Relaxed structures: Pm-3m Fe4N(100) on Pm-3m Cu3Au(100)

1 cell of Fe4N(100) on 1 of Cu3Au(100), with [001] along [010]; the film is strained by −1.7% and −1.7% in the plane and +1.8% along its normal. The learned potential PET-MAD placed the film on the substrate, for up to three pairs of terminations. DFT then relaxed up to 6 Å on each side of the interface, with the rest of the substrate held and the rest of the film rigid, and the same atoms of each slab alone.

The interface (4 Au, 12 Cu, 16 Fe and 4 N atoms), relaxed in r2SCAN+rVV10:
36
Lattice="3.726 0 0 0 3.726 0 0 0 43.2" pbc="T T F"
Au 3.724 3.723 7.488
Cu 1.863 1.86 7.626
Cu 0.003 1.861 9.347
Cu 1.863 3.723 9.347
Cu 1.862 1.862 11.197
Au 3.725 3.725 11.207
Cu 1.863 0 13.049
Cu 0 1.863 13.049
Au 0 0 14.912
Cu 1.863 1.863 14.912
Cu 1.864 0 16.753
Cu 0.002 1.863 16.753
Au 0.002 0 18.591
Cu 1.865 1.863 18.605
Cu 0.002 1.863 20.456
Cu 1.865 3.725 20.456
Fe 0.002 3.725 22.168
Fe 1.866 1.862 22.253
Fe 0.003 1.861 24.148
Fe 1.866 3.724 24.148
N 0.003 3.724 24.166
Fe 1.866 1.861 26.089
Fe 0.003 3.724 26.092
Fe 0.003 1.861 28.026
N 0.003 3.724 28.026
Fe 1.866 3.724 28.026
Fe 1.866 1.861 29.956
Fe 0.003 3.724 29.956
Fe 0.003 1.861 31.885
N 0.003 3.724 31.885
Fe 1.866 3.724 31.885
Fe 1.866 1.861 33.815
Fe 0.003 3.724 33.815
Fe 0.003 1.861 35.744
N 0.003 3.724 35.744
Fe 1.866 3.724 35.744

The strained slab of Pm-3m Fe4N(100) alone (16 Fe and 4 N atoms), relaxed in r2SCAN+rVV10:
20
Lattice="3.726 0 0 0 3.726 0 0 0 26.88" pbc="T T F"
Fe 0.007 0.048 6.534
Fe 1.871 1.91 6.896
N 0.005 0.024 8.623
Fe 1.868 0.023 8.595
Fe 0.005 1.886 8.59
Fe 0.003 0.004 10.546
Fe 1.866 1.868 10.541
Fe 0.003 1.861 12.475
N 0.003 3.724 12.475
Fe 1.866 3.724 12.475
Fe 1.866 1.861 14.405
Fe 0.003 3.724 14.405
Fe 0.003 1.861 16.334
N 0.003 3.724 16.334
Fe 1.866 3.724 16.334
Fe 1.866 1.861 18.264
Fe 0.003 3.724 18.264
Fe 0.003 1.861 20.193
N 0.003 3.724 20.193
Fe 1.866 3.724 20.193

The interface (4 Au, 12 Cu, 16 Fe and 4 N atoms), relaxed in r2SCAN+rVV10:
36
Lattice="3.726 0 0 0 3.726 0 0 0 43.2" pbc="T T F"
Cu 3.724 1.86 7.437
Cu 1.861 3.721 7.437
Au 3.725 0 9.242
Cu 1.861 1.862 9.234
Cu 3.717 1.862 11.102
Cu 1.861 3.724 11.102
Au 0 0 12.954
Cu 1.863 1.863 12.954
Cu 1.863 0 14.817
Cu 0 1.863 14.817
Au 0.002 0 16.651
Cu 1.865 1.863 16.666
Cu 1.866 0.001 18.496
Cu 0.003 1.864 18.494
Au 0.004 0.001 20.346
Cu 1.867 1.864 20.361
Fe 0.004 1.863 22.24
Fe 1.867 0 22.315
N 0.004 1.863 24.229
Fe 1.867 1.862 24.209
Fe 0.004 3.725 24.212
Fe 1.867 3.725 26.149
Fe 0.004 1.862 26.153
N 0.004 1.862 28.086
Fe 1.867 1.862 28.086
Fe 0.004 3.725 28.086
Fe 0.004 1.862 30.015
Fe 1.867 3.725 30.015
N 0.004 1.862 31.945
Fe 1.867 1.862 31.945
Fe 0.004 3.725 31.945
Fe 0.004 1.862 33.874
Fe 1.867 3.725 33.874
N 0.004 1.862 35.804
Fe 1.867 1.862 35.804
Fe 0.004 3.725 35.804
